Relaxed surfaces of La2Zn17 (R-3m)

Miller indices refer to the conventional cell with roughly a = 9.1 Å, c = 13.2 Å. A slab's termination, or an adsorbate's site, needn't be the most stable one. Unless it was free, the lattice is the bulk crystal's, which may come from another functional.

A (10-11) slab with H added as an adsorbate (1 H, 8 La and 68 Zn atoms), relaxed in RPBE with the first 39 atoms held:
77
Lattice="6.9871 0 0 1.7465 13.8646 0 0 0 29.4188" pbc="T T F"
Zn 1.232 7.24 6.875
Zn 2.266 5.049 7.581
Zn 6.198 8.575 7.589
Zn 3.142 12.118 7.638
Zn 5.429 1.6 7.671
La 5.827 5.121 7.811
Zn 3.622 7.557 7.825
Zn 1.838 9.609 7.777
La 6.653 12.049 7.801
Zn 2.649 0.563 7.869
Zn 0.895 2.536 7.901
Zn 3.458 3.043 8.772
Zn 4.386 10.032 8.841
Zn 0.03 0.017 9.262
Zn 7.809 6.897 9.574
Zn 4.361 0.771 10.004
Zn 1.319 4.229 10.021
Zn 3.516 5.718 9.984
Zn 5.228 7.712 10.01
Zn 6.997 9.71 9.992
Zn 2.183 11.166 9.987
Zn 4.439 12.616 10.047
Zn 6.083 2.831 10.053
Zn 1.737 1.533 10.625
Zn 2.629 8.489 10.622
Zn 7.005 12.326 11.121
Zn 6.106 5.399 11.154
Zn 6.076 0.991 12.004
Zn 2.622 12.828 12.009
Zn 1.756 5.902 12.053
Zn 6.939 7.94 12.061
La 3.808 3.355 12.306
La 4.681 10.293 12.341
Zn 7.368 3.476 12.444
Zn 4.356 6.875 12.436
Zn 8.244 10.392 12.422
Zn 5.231 13.802 12.431
Zn 1.3 1.153 13.437
Zn 2.193 8.09 13.481
Zn 6.117 2.372 14.478
Zn 3.124 5.774 14.476
Zn 6.998 9.306 14.483
Zn 3.991 12.719 14.504
La 6.679 5.888 14.609
La 7.535 12.823 14.565
Zn 3.538 1.31 14.87
Zn 1.743 3.347 14.86
Zn 4.41 8.261 14.927
Zn 2.618 10.287 14.901
Zn 4.392 3.847 15.76
Zn 5.231 10.79 15.791
Zn 0.866 0.756 16.277
Zn 1.749 7.722 16.307
Zn 5.264 1.519 16.919
Zn 6.984 3.512 16.938
Zn 2.191 5.023 16.898
Zn 4.415 6.422 16.871
Zn 6.125 8.492 16.929
Zn 7.809 10.502 16.885
Zn 3.039 11.952 16.925
Zn 5.233 13.393 16.961
Zn 2.679 2.364 17.338
Zn 3.455 9.215 17.663
Zn 7.031 6.194 18.117
Zn 7.859 13.062 18.074
Zn 2.617 6.732 18.999
Zn 6.894 1.676 19.098
La 4.67 4.127 19.091
Zn 7.795 8.658 19.084
Zn 3.451 13.558 19.131
La 5.538 11.065 19.154
Zn 4.329 0.694 19.348
Zn 1.241 4.202 19.325
Zn 5.069 7.641 19.252
Zn 2.072 10.913 19.317
Zn 2.314 2.048 20.057
H 3.388 11.781 20.109

A (10-11) slab with H added as an adsorbate (1 H, 8 La and 68 Zn atoms), relaxed in RPBE with the first 39 atoms held:
77
Lattice="6.9871 0 0 1.7465 13.8646 0 0 0 29.4188" pbc="T T F"
Zn 1.232 7.24 6.875
Zn 2.266 5.049 7.581
Zn 6.198 8.575 7.589
Zn 3.142 12.118 7.638
Zn 5.429 1.6 7.671
La 5.827 5.121 7.811
Zn 3.622 7.557 7.825
Zn 1.838 9.609 7.777
La 6.653 12.049 7.801
Zn 2.649 0.563 7.869
Zn 0.895 2.536 7.901
Zn 3.458 3.043 8.772
Zn 4.386 10.032 8.841
Zn 0.03 0.017 9.262
Zn 7.809 6.897 9.574
Zn 4.361 0.771 10.004
Zn 1.319 4.229 10.021
Zn 3.516 5.718 9.984
Zn 5.228 7.712 10.01
Zn 6.997 9.71 9.992
Zn 2.183 11.166 9.987
Zn 4.439 12.616 10.047
Zn 6.083 2.831 10.053
Zn 1.737 1.533 10.625
Zn 2.629 8.489 10.622
Zn 7.005 12.326 11.121
Zn 6.106 5.399 11.154
Zn 6.076 0.991 12.004
Zn 2.622 12.828 12.009
Zn 1.756 5.902 12.053
Zn 6.939 7.94 12.061
La 3.808 3.355 12.306
La 4.681 10.293 12.341
Zn 7.368 3.476 12.444
Zn 4.356 6.875 12.436
Zn 8.244 10.392 12.422
Zn 5.231 13.802 12.431
Zn 1.3 1.153 13.437
Zn 2.193 8.09 13.481
Zn 6.124 2.375 14.485
Zn 3.107 5.769 14.473
Zn 6.989 9.3 14.497
Zn 4.008 12.726 14.495
La 6.673 5.883 14.605
La 7.551 12.83 14.571
Zn 3.539 1.308 14.865
Zn 1.74 3.346 14.877
Zn 4.42 8.241 14.924
Zn 2.627 10.28 14.904
Zn 4.377 3.858 15.774
Zn 5.247 10.789 15.783
Zn 1.771 7.693 16.237
Zn 0.868 0.761 16.321
Zn 5.258 1.535 16.919
Zn 6.961 3.549 16.937
Zn 2.178 5.04 16.902
Zn 7.786 10.521 16.853
Zn 3.066 11.972 16.896
Zn 4.429 6.446 16.95
Zn 6.127 8.467 16.99
Zn 5.263 13.389 16.954
Zn 2.676 2.347 17.361
Zn 3.507 9.242 17.51
Zn 7.849 13.074 18.076
Zn 7.008 6.247 18.206
Zn 1.123 8.685 18.843
Zn 6.893 1.685 19.088
La 4.667 4.106 19.116
Zn 2.59 6.58 19.09
Zn 3.454 13.486 19.125
Zn 2.168 11.031 19.237
La 5.59 10.954 19.164
Zn 1.218 4.159 19.309
Zn 4.313 0.666 19.351
Zn 4.935 7.698 19.39
Zn 2.297 1.995 20.069
H 5.287 8.93 20.457

A (10-11) slab with CO added as an adsorbate (1 C, 8 La, 1 O and 68 Zn atoms), relaxed in RPBE with the first 39 atoms held:
78
Lattice="6.9871 0 0 1.7465 13.8646 0 0 0 29.4188" pbc="T T F"
Zn 1.232 7.24 6.875
Zn 2.266 5.049 7.581
Zn 6.198 8.575 7.589
Zn 3.142 12.118 7.638
Zn 5.429 1.6 7.671
La 5.827 5.121 7.811
Zn 3.622 7.557 7.825
Zn 1.838 9.609 7.777
La 6.653 12.049 7.801
Zn 2.649 0.563 7.869
Zn 0.895 2.536 7.901
Zn 3.458 3.043 8.772
Zn 4.386 10.032 8.841
Zn 0.03 0.017 9.262
Zn 7.809 6.897 9.574
Zn 4.361 0.771 10.004
Zn 1.319 4.229 10.021
Zn 3.516 5.718 9.984
Zn 5.228 7.712 10.01
Zn 6.997 9.71 9.992
Zn 2.183 11.166 9.987
Zn 4.439 12.616 10.047
Zn 6.083 2.831 10.053
Zn 1.737 1.533 10.625
Zn 2.629 8.489 10.622
Zn 7.005 12.326 11.121
Zn 6.106 5.399 11.154
Zn 6.076 0.991 12.004
Zn 2.622 12.828 12.009
Zn 1.756 5.902 12.053
Zn 6.939 7.94 12.061
La 3.808 3.355 12.306
La 4.681 10.293 12.341
Zn 7.368 3.476 12.444
Zn 4.356 6.875 12.436
Zn 8.244 10.392 12.422
Zn 5.231 13.802 12.431
Zn 1.3 1.153 13.437
Zn 2.193 8.09 13.481
Zn 6.126 2.375 14.482
Zn 3.121 5.767 14.467
Zn 7 9.313 14.488
Zn 3.99 12.724 14.501
La 6.672 5.887 14.612
La 7.549 12.824 14.575
Zn 3.543 1.309 14.858
Zn 1.736 3.346 14.858
Zn 4.4 8.254 14.92
Zn 2.624 10.281 14.916
Zn 4.375 3.845 15.759
Zn 5.221 10.782 15.78
Zn 0.865 0.757 16.305
Zn 1.754 7.713 16.301
Zn 5.247 1.544 16.92
Zn 6.967 3.535 16.935
Zn 2.178 5.015 16.897
Zn 4.4 6.406 16.861
Zn 6.097 8.48 16.925
Zn 7.78 10.493 16.854
Zn 5.234 13.404 16.922
Zn 3.065 11.924 16.956
Zn 2.66 2.347 17.353
Zn 3.426 9.197 17.747
Zn 7.842 13.098 18.018
Zn 7.019 6.19 18.106
Zn 2.609 6.706 19.001
Zn 7.839 8.674 19.01
Zn 6.88 1.713 19.081
La 4.655 4.124 19.103
Zn 3.409 13.533 19.104
Zn 5.066 7.614 19.247
La 5.609 11.089 19.163
Zn 1.234 4.203 19.331
Zn 2.04 11.02 19.279
Zn 4.299 0.652 19.356
Zn 2.285 2.02 20.058
C 6.837 12.081 21.345
O 7.323 12.476 22.316

A (10-11) slab with CO added as an adsorbate (1 C, 8 La, 1 O and 68 Zn atoms), relaxed in RPBE with the first 39 atoms held:
78
Lattice="6.9871 0 0 1.7465 13.8646 0 0 0 29.4188" pbc="T T F"
Zn 1.232 7.24 6.875
Zn 2.266 5.049 7.581
Zn 6.198 8.575 7.589
Zn 3.142 12.118 7.638
Zn 5.429 1.6 7.671
La 5.827 5.121 7.811
Zn 3.622 7.557 7.825
Zn 1.838 9.609 7.777
La 6.653 12.049 7.801
Zn 2.649 0.563 7.869
Zn 0.895 2.536 7.901
Zn 3.458 3.043 8.772
Zn 4.386 10.032 8.841
Zn 0.03 0.017 9.262
Zn 7.809 6.897 9.574
Zn 4.361 0.771 10.004
Zn 1.319 4.229 10.021
Zn 3.516 5.718 9.984
Zn 5.228 7.712 10.01
Zn 6.997 9.71 9.992
Zn 2.183 11.166 9.987
Zn 4.439 12.616 10.047
Zn 6.083 2.831 10.053
Zn 1.737 1.533 10.625
Zn 2.629 8.489 10.622
Zn 7.005 12.326 11.121
Zn 6.106 5.399 11.154
Zn 6.076 0.991 12.004
Zn 2.622 12.828 12.009
Zn 1.756 5.902 12.053
Zn 6.939 7.94 12.061
La 3.808 3.355 12.306
La 4.681 10.293 12.341
Zn 7.368 3.476 12.444
Zn 4.356 6.875 12.436
Zn 8.244 10.392 12.422
Zn 5.231 13.802 12.431
Zn 1.3 1.153 13.437
Zn 2.193 8.09 13.481
Zn 6.125 2.367 14.482
Zn 3.109 5.769 14.471
Zn 6.993 9.306 14.478
Zn 3.996 12.717 14.507
La 6.676 5.891 14.6
La 7.556 12.823 14.56
Zn 3.543 1.297 14.867
Zn 1.742 3.339 14.871
Zn 4.405 8.257 14.916
Zn 2.628 10.287 14.93
Zn 4.383 3.843 15.748
Zn 5.22 10.792 15.814
Zn 0.868 0.752 16.28
Zn 1.757 7.717 16.279
Zn 4.403 6.408 16.849
Zn 5.273 1.528 16.911
Zn 6.964 3.543 16.924
Zn 2.187 5.012 16.901
Zn 6.11 8.483 16.905
Zn 7.785 10.511 16.866
Zn 5.301 13.358 16.922
Zn 3.06 11.928 17.003
Zn 2.673 2.345 17.352
Zn 3.423 9.22 17.698
Zn 7.023 6.182 18.089
Zn 7.866 13.098 18.107
Zn 2.615 6.736 18.985
Zn 7.781 8.635 19.002
Zn 3.48 13.678 18.954
Zn 6.89 1.745 19.094
La 4.661 4.14 19.097
Zn 5.076 7.621 19.219
La 5.534 11.069 19.188
Zn 4.323 0.733 19.336
Zn 1.243 4.221 19.338
Zn 1.948 10.972 19.278
Zn 2.313 2.073 20.092
C 3.163 11.106 20.837
O 4.099 10.913 21.549

A (10-11) slab with CO added as an adsorbate (1 C, 8 La, 1 O and 68 Zn atoms), relaxed in RPBE with the first 39 atoms held:
78
Lattice="6.9871 0 0 1.7465 13.8646 0 0 0 29.4188" pbc="T T F"
Zn 1.232 7.24 6.875
Zn 2.266 5.049 7.581
Zn 6.198 8.575 7.589
Zn 3.142 12.118 7.638
Zn 5.429 1.6 7.671
La 5.827 5.121 7.811
Zn 3.622 7.557 7.825
Zn 1.838 9.609 7.777
La 6.653 12.049 7.801
Zn 2.649 0.563 7.869
Zn 0.895 2.536 7.901
Zn 3.458 3.043 8.772
Zn 4.386 10.032 8.841
Zn 0.03 0.017 9.262
Zn 7.809 6.897 9.574
Zn 4.361 0.771 10.004
Zn 1.319 4.229 10.021
Zn 3.516 5.718 9.984
Zn 5.228 7.712 10.01
Zn 6.997 9.71 9.992
Zn 2.183 11.166 9.987
Zn 4.439 12.616 10.047
Zn 6.083 2.831 10.053
Zn 1.737 1.533 10.625
Zn 2.629 8.489 10.622
Zn 7.005 12.326 11.121
Zn 6.106 5.399 11.154
Zn 6.076 0.991 12.004
Zn 2.622 12.828 12.009
Zn 1.756 5.902 12.053
Zn 6.939 7.94 12.061
La 3.808 3.355 12.306
La 4.681 10.293 12.341
Zn 7.368 3.476 12.444
Zn 4.356 6.875 12.436
Zn 8.244 10.392 12.422
Zn 5.231 13.802 12.431
Zn 1.3 1.153 13.437
Zn 2.193 8.09 13.481
Zn 6.134 2.391 14.473
Zn 3.126 5.768 14.477
Zn 6.995 9.303 14.499
Zn 3.981 12.715 14.485
La 6.681 5.89 14.625
La 7.545 12.826 14.561
Zn 3.525 1.322 14.853
Zn 1.744 3.355 14.863
Zn 4.399 8.244 14.927
Zn 2.622 10.266 14.909
Zn 4.374 3.841 15.761
Zn 5.213 10.778 15.803
Zn 0.867 0.761 16.261
Zn 1.766 7.72 16.336
Zn 5.276 1.546 16.867
Zn 6.987 3.56 16.916
Zn 2.198 4.997 16.923
Zn 4.398 6.412 16.875
Zn 6.084 8.473 16.948
Zn 7.758 10.461 16.853
Zn 3.064 11.902 16.92
Zn 5.226 13.429 16.892
Zn 2.679 2.282 17.444
Zn 3.454 9.196 17.785
Zn 7.819 13.035 17.91
Zn 7.055 6.178 18.129
Zn 7.023 1.822 18.998
Zn 3.21 13.494 19.006
La 4.695 4.119 19.114
Zn 2.617 6.697 19.067
Zn 7.788 8.661 19.056
Zn 1.992 10.964 19.229
Zn 4.613 0.803 19.336
Zn 5.08 7.588 19.281
La 5.523 11.211 19.285
Zn 1.337 4.151 19.358
Zn 2.38 1.895 20.205
C 4.859 13.615 20.376
O 5.055 12.752 21.275

A (10-11) slab (8 La and 68 Zn atoms), relaxed in RPBE with the first 39 atoms held:
76
Lattice="6.9871 0 0 1.7465 13.8646 0 0 0 29.4188" pbc="T T F"
Zn 1.232 7.24 6.875
Zn 2.266 5.049 7.581
Zn 6.198 8.575 7.589
Zn 3.142 12.118 7.638
Zn 5.429 1.6 7.671
La 5.827 5.121 7.811
Zn 3.622 7.557 7.825
Zn 1.838 9.609 7.777
La 6.653 12.049 7.801
Zn 2.649 0.563 7.869
Zn 0.895 2.536 7.901
Zn 3.458 3.043 8.772
Zn 4.386 10.032 8.841
Zn 0.03 0.017 9.262
Zn 7.809 6.897 9.574
Zn 4.361 0.771 10.004
Zn 1.319 4.229 10.021
Zn 3.516 5.718 9.984
Zn 5.228 7.712 10.01
Zn 6.997 9.71 9.992
Zn 2.183 11.166 9.987
Zn 4.439 12.616 10.047
Zn 6.083 2.831 10.053
Zn 1.737 1.533 10.625
Zn 2.629 8.489 10.622
Zn 7.005 12.326 11.121
Zn 6.106 5.399 11.154
Zn 6.076 0.991 12.004
Zn 2.622 12.828 12.009
Zn 1.756 5.902 12.053
Zn 6.939 7.94 12.061
La 3.808 3.355 12.306
La 4.681 10.293 12.341
Zn 7.368 3.476 12.444
Zn 4.356 6.875 12.436
Zn 8.244 10.392 12.422
Zn 5.231 13.802 12.431
Zn 1.3 1.153 13.437
Zn 2.193 8.09 13.481
Zn 6.124 2.372 14.479
Zn 3.12 5.768 14.471
Zn 7.001 9.319 14.488
Zn 3.991 12.721 14.5
La 6.674 5.89 14.609
La 7.547 12.82 14.576
Zn 3.54 1.306 14.86
Zn 1.737 3.343 14.863
Zn 4.404 8.255 14.918
Zn 2.621 10.282 14.914
Zn 4.379 3.848 15.758
Zn 5.225 10.786 15.794
Zn 0.865 0.752 16.313
Zn 1.755 7.721 16.311
Zn 5.253 1.537 16.913
Zn 6.964 3.537 16.93
Zn 2.183 5.018 16.898
Zn 4.409 6.415 16.869
Zn 6.116 8.482 16.918
Zn 7.792 10.499 16.879
Zn 3.063 11.938 16.946
Zn 5.238 13.399 16.931
Zn 2.669 2.351 17.35
Zn 3.462 9.218 17.693
Zn 7.028 6.196 18.116
Zn 7.846 13.079 18.062
Zn 2.618 6.725 19
Zn 6.881 1.696 19.076
La 4.658 4.127 19.096
Zn 7.827 8.693 19.051
La 5.585 11.065 19.116
Zn 3.414 13.497 19.147
Zn 4.301 0.671 19.335
Zn 1.237 4.188 19.321
Zn 5.077 7.639 19.253
Zn 2.093 11.004 19.29
Zn 2.284 2.008 20.049

A (0001) slab (4 La and 34 Zn atoms), relaxed in RPBE with the first 18 atoms held:
38
Lattice="9.2432 0 0 -4.6216 8.0048 0 0 0 23.3638" pbc="T T F"
La 0 0 11.034
La 4.622 2.668 10.965
Zn -1.343 3.01 10.999
Zn 1.343 3.01 10.999
Zn -2.687 5.337 10.999
Zn 2.687 5.337 10.999
Zn -1.343 7.663 10.999
Zn 1.343 7.663 10.999
Zn 0 5.337 12.33
Zn 2.263 1.307 13.085
Zn 6.98 1.307 13.085
Zn 4.622 5.391 13.085
Zn 4.622 0 13.255
Zn -2.311 4.002 13.255
Zn 2.311 4.002 13.255
Zn 0 2.613 13.424
Zn -2.358 6.698 13.424
Zn 2.358 6.698 13.424
Zn 0 0 7.976
Zn 0 5.337 8.369
Zn 4.622 0.04 8.628
Zn 0 2.65 8.57
Zn 2.345 3.982 8.628
Zn 6.898 3.982 8.628
Zn -2.326 6.68 8.57
Zn 2.326 6.68 8.57
Zn 2.313 1.335 8.847
Zn 6.931 1.335 8.847
Zn 4.622 5.334 8.847
Zn 4.622 2.668 14.299
La 0 0 15.433
La 0 5.337 15.531
Zn 3.282 0.364 15.638
Zn 5.962 0.364 15.638
Zn 1.956 2.66 15.638
Zn 7.287 2.66 15.638
Zn 3.296 4.981 15.638
Zn 5.947 4.981 15.638

A (0001) slab (4 La and 34 Zn atoms), relaxed in RPBE with the first 19 atoms held:
38
Lattice="9.2432 0 0 -4.6216 8.0048 0 0 0 23.3638" pbc="T T F"
Zn 0 0 6.726
Zn 0 5.337 7.119
Zn 0 2.65 7.32
Zn -2.326 6.68 7.32
Zn 2.326 6.68 7.32
Zn 4.622 0.04 7.378
Zn 2.345 3.982 7.378
Zn 6.898 3.982 7.378
Zn 2.313 1.335 7.597
Zn 6.931 1.335 7.597
Zn 4.622 5.334 7.597
La 4.622 2.668 9.715
Zn -1.343 3.01 9.749
Zn 1.343 3.01 9.749
Zn -2.687 5.337 9.749
Zn 2.687 5.337 9.749
Zn -1.343 7.663 9.749
Zn 1.343 7.663 9.749
La 0 0 9.784
Zn 0 5.337 10.916
Zn 2.247 1.297 11.801
Zn 6.996 1.297 11.801
Zn 4.622 5.41 11.801
Zn 4.622 0.005 12.03
Zn 2.315 4 12.03
Zn 6.928 4 12.03
Zn 0 2.612 12.275
Zn -2.36 6.699 12.275
Zn 2.36 6.699 12.275
Zn 4.622 2.668 13.051
La 0 0 14.22
La 0 5.337 14.245
Zn 3.284 0.374 14.401
Zn 5.959 0.374 14.401
Zn 1.966 2.657 14.401
Zn 7.277 2.657 14.401
Zn 3.304 4.974 14.401
Zn 5.939 4.974 14.401

A (0001) slab (4 La and 34 Zn atoms), relaxed in RPBE with the first 19 atoms held:
38
Lattice="9.2432 0 0 -4.6216 8.0048 0 0 0 23.3638" pbc="T T F"
Zn 3.282 0.364 6.476
Zn 5.962 0.364 6.476
Zn 1.956 2.66 6.476
Zn 7.287 2.66 6.476
Zn 3.296 4.981 6.476
Zn 5.947 4.981 6.476
La 0 5.337 6.583
La 0 0 6.681
Zn 4.622 2.668 7.815
Zn 0 2.613 8.69
Zn -2.358 6.698 8.69
Zn 2.358 6.698 8.69
Zn 4.622 0 8.859
Zn -2.311 4.002 8.859
Zn 2.311 4.002 8.859
Zn 2.263 1.307 9.028
Zn 6.98 1.307 9.028
Zn 4.622 5.391 9.028
Zn 0 5.337 9.784
La 0 0 10.961
Zn -1.331 2.999 11.151
Zn 1.331 2.999 11.151
Zn -2.69 5.353 11.151
Zn 2.69 5.353 11.151
Zn -1.359 7.658 11.151
Zn 1.359 7.658 11.151
La 4.622 2.668 11.254
Zn 2.294 1.324 13.303
Zn 6.949 1.324 13.303
Zn 4.622 5.356 13.303
Zn 4.622 0.046 13.511
Zn 2.35 3.98 13.511
Zn 6.893 3.98 13.511
Zn 0 2.647 13.592
Zn -2.329 6.681 13.592
Zn 2.329 6.681 13.592
Zn 0 5.337 13.743
Zn 0 0 14.1

A (0001) slab with H added as an adsorbate (1 H, 4 La and 34 Zn atoms), relaxed in RPBE with the first 19 atoms held:
39
Lattice="9.2432 0 0 -4.6216 8.0048 0 0 0 23.3638" pbc="T T F"
Zn 0 0 6.726
Zn 0 5.337 7.119
Zn 0 2.65 7.32
Zn -2.326 6.68 7.32
Zn 2.326 6.68 7.32
Zn 4.622 0.04 7.378
Zn 2.345 3.982 7.378
Zn 6.898 3.982 7.378
Zn 2.313 1.335 7.597
Zn 6.931 1.335 7.597
Zn 4.622 5.334 7.597
La 4.622 2.668 9.715
Zn -1.343 3.01 9.749
Zn 1.343 3.01 9.749
Zn -2.687 5.337 9.749
Zn 2.687 5.337 9.749
Zn -1.343 7.663 9.749
Zn 1.343 7.663 9.749
La 0 0 9.784
Zn 0.017 5.346 10.964
Zn 2.255 1.302 11.822
Zn 6.98 1.296 11.765
Zn 4.612 5.396 11.765
Zn 6.929 4 12.019
Zn 4.622 0.01 12.061
Zn 2.32 3.998 12.061
Zn 0.001 2.616 12.299
Zn -2.355 6.697 12.299
Zn 2.365 6.702 12.319
Zn 4.651 2.685 13.006
La 4.617 8.002 14.226
Zn 7.33 2.563 14.336
Zn 5.884 5.066 14.336
La -0.023 5.323 14.274
Zn 3.274 0.373 14.444
Zn 1.959 2.649 14.444
Zn 5.933 0.369 14.462
Zn 3.286 4.953 14.462
H -2.018 4.172 15.217

A (0001) slab with H added as an adsorbate (1 H, 4 La and 34 Zn atoms), relaxed in RPBE with the first 19 atoms held:
39
Lattice="9.2432 0 0 -4.6216 8.0048 0 0 0 23.3638" pbc="T T F"
Zn 0 0 6.726
Zn 0 5.337 7.119
Zn 0 2.65 7.32
Zn -2.326 6.68 7.32
Zn 2.326 6.68 7.32
Zn 4.622 0.04 7.378
Zn 2.345 3.982 7.378
Zn 6.898 3.982 7.378
Zn 2.313 1.335 7.597
Zn 6.931 1.335 7.597
Zn 4.622 5.334 7.597
La 4.622 2.668 9.715
Zn -1.343 3.01 9.749
Zn 1.343 3.01 9.749
Zn -2.687 5.337 9.749
Zn 2.687 5.337 9.749
Zn -1.343 7.663 9.749
Zn 1.343 7.663 9.749
La 0 0 9.784
Zn 0.004 5.329 10.948
Zn 2.25 1.31 11.84
Zn 6.98 1.305 11.798
Zn 4.616 5.397 11.857
Zn 4.628 0.009 12.077
Zn -2.298 4.009 12.082
Zn 2.26 4.019 12.053
Zn -2.352 6.698 12.127
Zn -0.004 2.569 12.317
Zn 2.374 6.71 12.301
Zn 4.643 2.732 13.005
La -0.155 5.403 14.285
La -4.458 7.883 14.264
Zn 6.085 0.271 14.443
Zn 3.409 0.573 14.425
Zn 7.362 2.559 14.412
Zn 5.86 4.797 14.433
Zn 3.203 4.974 14.416
Zn 1.838 2.702 14.463
H -2.586 6.192 15.122

A (0001) slab with H added as an adsorbate (1 H, 4 La and 34 Zn atoms), relaxed in RPBE with the first 19 atoms held:
39
Lattice="9.2432 0 0 -4.6216 8.0048 0 0 0 23.3638" pbc="T T F"
Zn 3.282 0.364 6.476
Zn 5.962 0.364 6.476
Zn 1.956 2.66 6.476
Zn 7.287 2.66 6.476
Zn 3.296 4.981 6.476
Zn 5.947 4.981 6.476
La 0 5.337 6.583
La 0 0 6.681
Zn 4.622 2.668 7.815
Zn 0 2.613 8.69
Zn -2.358 6.698 8.69
Zn 2.358 6.698 8.69
Zn 4.622 0 8.859
Zn -2.311 4.002 8.859
Zn 2.311 4.002 8.859
Zn 2.263 1.307 9.028
Zn 6.98 1.307 9.028
Zn 4.622 5.391 9.028
Zn 0 5.337 9.784
Zn -1.332 3.006 11.139
Zn 1.332 3.006 11.139
Zn -2.684 5.348 11.139
Zn 2.684 5.348 11.139
Zn -1.352 7.655 11.139
Zn 1.352 7.655 11.139
La 0 0 11.17
La 4.622 2.668 11.235
Zn 2.281 1.317 13.243
Zn 6.962 1.317 13.243
Zn 4.622 5.371 13.243
Zn 4.622 0.05 13.497
Zn 2.354 3.977 13.497
Zn 6.889 3.977 13.497
Zn 0 2.616 13.553
Zn -2.356 6.697 13.553
Zn 2.356 6.697 13.553
Zn 0 5.337 13.772
Zn 0 0 14.486
H 0 0 16.056

A (0001) slab with CO added as an adsorbate (1 C, 4 La, 1 O and 34 Zn atoms), relaxed in RPBE with the first 19 atoms held:
40
Lattice="9.2432 0 0 -4.6216 8.0048 0 0 0 23.3638" pbc="T T F"
Zn 0 0 6.726
Zn 0 5.337 7.119
Zn 0 2.65 7.32
Zn -2.326 6.68 7.32
Zn 2.326 6.68 7.32
Zn 4.622 0.04 7.378
Zn 2.345 3.982 7.378
Zn 6.898 3.982 7.378
Zn 2.313 1.335 7.597
Zn 6.931 1.335 7.597
Zn 4.622 5.334 7.597
La 4.622 2.668 9.715
Zn -1.343 3.01 9.749
Zn 1.343 3.01 9.749
Zn -2.687 5.337 9.749
Zn 2.687 5.337 9.749
Zn -1.343 7.663 9.749
Zn 1.343 7.663 9.749
La 0 0 9.784
Zn -0.011 5.344 11.051
Zn 6.978 1.309 11.75
Zn 2.245 1.319 11.799
Zn 4.603 5.402 11.799
Zn -2.29 4.004 12.003
Zn 2.259 4.033 12.007
Zn 0.01 7.988 12.003
Zn -2.407 6.727 12.223
Zn -0.007 2.59 12.322
Zn 2.376 6.717 12.321
Zn 4.617 2.673 13.041
Zn 6.042 0.356 14.323
Zn 3.38 0.459 14.31
Zn 7.335 2.596 14.323
Zn 1.965 2.679 14.326
Zn 5.915 4.851 14.311
Zn 3.285 4.967 14.327
La -0.215 5.463 14.38
La -4.516 7.945 14.388
C -2.18 6.598 15.555
O -3.039 7.094 16.294

A (0001) slab with CO added as an adsorbate (1 C, 4 La, 1 O and 34 Zn atoms), relaxed in RPBE with the first 19 atoms held:
40
Lattice="9.2432 0 0 -4.6216 8.0048 0 0 0 23.3638" pbc="T T F"
Zn 3.282 0.364 6.476
Zn 5.962 0.364 6.476
Zn 1.956 2.66 6.476
Zn 7.287 2.66 6.476
Zn 3.296 4.981 6.476
Zn 5.947 4.981 6.476
La 0 5.337 6.583
La 0 0 6.681
Zn 4.622 2.668 7.815
Zn 0 2.613 8.69
Zn -2.358 6.698 8.69
Zn 2.358 6.698 8.69
Zn 4.622 0 8.859
Zn -2.311 4.002 8.859
Zn 2.311 4.002 8.859
Zn 2.263 1.307 9.028
Zn 6.98 1.307 9.028
Zn 4.622 5.391 9.028
Zn 0 5.337 9.784
La -0.001 0 11.079
Zn -1.336 3.003 11.158
Zn 1.335 3.003 11.158
Zn -2.69 5.347 11.158
Zn 2.688 5.348 11.157
Zn -1.354 7.66 11.158
Zn 1.353 7.66 11.158
La 4.62 2.669 11.256
Zn 2.294 1.326 13.281
Zn 6.944 1.327 13.282
Zn 4.619 5.354 13.281
Zn 4.619 0.06 13.536
Zn 2.361 3.973 13.536
Zn 6.878 3.973 13.537
Zn -0.002 2.644 13.552
Zn -2.336 6.684 13.552
Zn 2.33 6.683 13.553
Zn -0.003 5.337 13.759
Zn 9.239 0.001 14.199
C -0.003 0.009 16.224
O -0.004 0.013 17.373
